Relaxed crystal structures

BaSrBr4 (Pmc21), relaxed in r2SCAN+rVV10:
{"group": "Pmc2_1", "cell": {"a": 4.841, "b": 9.719, "c": 8.121}, "sites": [["Sr", "2a", 0, 0.8633, 0.245], ["Ba", "2b", 0.5, 0.6319, 0.7514], ["Br", "2a", 0, 0.167, 0.1409], ["Br", "2a", 0, 0.5768, 0.0347], ["Br", "2b", 0.5, 0.3112, 0.8556], ["Br", "2b", 0.5, 0.9112, 0.9853]]}

Cs2SrBr4 (I-42d), relaxed in r2SCAN+rVV10:
{"group": "I-42d", "cell": {"a": 9.895, "c": 10.652}, "sites": [["Sr", "4a", 0, 0, 0], ["Cs", "8d", 0.6043, 0.25, 0.125], ["Br", "16e", 0.9298, 0.1989, 0.2873]]}

Ba2SrBr6 (I4/mmm), relaxed in r2SCAN+rVV10:
{"group": "I4/mmm", "cell": {"a": 5.339, "c": 22.762}, "sites": [["Sr", "2a", 0, 0, 0], ["Ba", "4e", 0, 0, 0.3351], ["Br", "8g", 0, 0.5, 0.0795], ["Br", "4d", 0, 0.5, 0.25]]}

Ra2SrBr6 (I4/mmm), relaxed in r2SCAN+rVV10:
{"group": "I4/mmm", "cell": {"a": 5.414, "c": 23.238}, "sites": [["Sr", "2a", 0, 0, 0], ["Ra", "4e", 0, 0, 0.3362], ["Br", "8g", 0, 0.5, 0.0773], ["Br", "4d", 0, 0.5, 0.25]]}

Ra2SrBr6 (Immm), relaxed in r2SCAN+rVV10:
{"group": "Immm", "cell": {"a": 5.443, "b": 16.214, "c": 7.712}, "sites": [["Sr", "2a", 0, 0, 0], ["Ra", "4g", 0, 0.3352, 0], ["Br", "4j", 0.5, 0, 0.2335], ["Br", "8l", 0, 0.1604, 0.2421]]}

SrAg2Br4 (I422), relaxed in r2SCAN+rVV10:
{"group": "I422", "cell": {"a": 7.504, "c": 6.951}, "sites": [["Sr", "2a", 0, 0, 0], ["Ag", "4c", 0, 0.5, 0], ["Br", "8j", 0.1964, 0.6964, 0.25]]}

Ra2SrBr6 (P-62m), relaxed in r2SCAN+rVV10:
{"group": "P-62m", "cell": {"a": 8.597, "c": 4.69}, "sites": [["Sr", "1b", 0, 0, 0.5], ["Ra", "2c", "1/3", "2/3", 0], ["Br", "3f", 0.2449, 0, 0], ["Br", "3g", 0.5954, 0, 0.5]]}

Ra2SrBr6 (P-6), relaxed in r2SCAN+rVV10:
{"group": "P-6", "cell": {"a": 8.444, "c": 4.952}, "sites": [["Ra", "1b", 0, 0, 0.5], ["Sr", "1c", "1/3", "2/3", 0], ["Ra", "1e", "2/3", "1/3", 0], ["Br", "3j", 0.0202, 0.2717, 0], ["Br", "3k", 0.0069, 0.5894, 0.5]]}
